Relaxed crystal structures

U2SeS (R-3m), relaxed in r2SCAN:
{"group": "R-3m", "cell": {"a": 3.961, "c": 20.918}, "sites": [["Se", "3a", 0, 0, 0], ["S", "3b", 0, 0, 0.5], ["U", "6c", 0, 0, 0.2439]]}
